Relaxed point defects in YZr2N6Li7 (P-31m)

Each is one defect in a periodic cell, named by the atoms that it adds and removes. Nearby atoms may have rearranged, and its site needn't be the most stable one. Unless it was free, the lattice is the bulk crystal's, which may come from another functional.

One N vacancy (Li42N35Y6Zr12), relaxed in r2SCAN:
95
Lattice="-8.7062 -5.0265 0 8.7062 -5.0265 0 -17.4123 0 10.9674" pbc="T T T"
Y -8.702 -5.027 0.006
Y 2.914 -5.027 0.018
Zr -2.837 -8.376 0.079
Zr -2.837 -1.677 0.079
N -0.992 -8.359 1.298
N -3.887 -6.732 1.258
N 1.934 -6.735 1.254
N -0.913 -5.027 1.264
N 4.876 -5.027 1.291
N -3.887 -3.321 1.258
N 1.934 -3.318 1.254
N -0.992 -1.694 1.298
Li -5.05 -5.027 2.014
Li -4.808 -8.23 2.064
Li -7.764 -6.916 2.121
Li -1.829 -6.774 2.091
Li -10.779 -5.027 2.104
Li 0.852 -5.027 2.086
Li -1.829 -3.279 2.091
Li -7.764 -3.137 2.121
Li -4.808 -1.823 2.064
Li -3.019 -5.027 2.729
Li 2.964 -5.027 2.773
Li -8.792 -5.027 2.852
Li -6.81 -8.269 3.429
Li -9.789 -6.807 3.439
Li -3.926 -6.839 3.412
Li -12.433 -5.027 3.438
Li -0.857 -5.027 3.414
Li -9.789 -3.246 3.439
Li -3.926 -3.214 3.412
Li -6.81 -1.784 3.429
Li -6.696 -5.027 3.498
N -4.829 -8.357 4.208
N -7.732 -6.73 4.213
N -1.925 -6.73 4.209
N -10.658 -5.027 4.207
N -4.875 -5.027 4.174
N 0.933 -5.027 4.205
N -7.732 -3.323 4.213
N -1.925 -3.323 4.209
N -4.829 -1.696 4.208
Zr -8.704 -8.378 5.47
Zr -11.613 -6.71 5.517
Zr -5.808 -6.7 5.473
Y -14.51 -5.027 5.496
Y -8.717 -5.027 5.515
Y -2.903 -5.027 5.47
Zr -5.808 -3.353 5.473
Zr -11.613 -3.343 5.517
Zr -8.704 -1.675 5.47
N -12.58 -8.353 6.766
N -15.501 -6.737 6.756
N -9.693 -6.724 6.776
N -18.348 -5.027 6.758
N -12.553 -5.027 6.785
N -6.735 -5.027 6.756
N -15.501 -3.316 6.756
N -9.693 -3.329 6.776
N -12.58 -1.7 6.766
Li -10.522 -8.289 7.548
Li -13.53 -6.844 7.542
Li -7.661 -6.793 7.539
Li -16.567 -5.027 7.528
Li -7.661 -3.26 7.539
Li -13.53 -3.209 7.542
Li -10.522 -1.764 7.548
Li -10.765 -5.027 7.555
Li -4.979 -5.027 7.566
Li -20.352 -5.027 8.176
Li -14.421 -5.027 8.255
Li -8.718 -5.027 8.256
Li -15.629 -6.766 8.84
Li -15.629 -3.287 8.84
Li -12.52 -8.186 8.858
Li -9.745 -6.811 8.901
Li -18.258 -5.027 8.885
Li -12.398 -5.027 8.916
Li -6.646 -5.027 8.907
Li -9.745 -3.242 8.901
Li -12.52 -1.867 8.858
N -13.556 -6.72 9.646
N -13.556 -3.333 9.646
N -16.402 -8.363 9.693
N -19.314 -6.738 9.694
N -22.285 -5.027 9.689
N -16.487 -5.027 9.683
N -10.62 -5.027 9.717
N -19.314 -3.315 9.694
N -16.402 -1.69 9.693
Zr -14.447 -8.251 10.805
Zr -14.447 -1.802 10.805
Zr -17.404 -6.675 10.954
Y -20.325 -5.027 10.954
Zr -17.404 -3.378 10.954
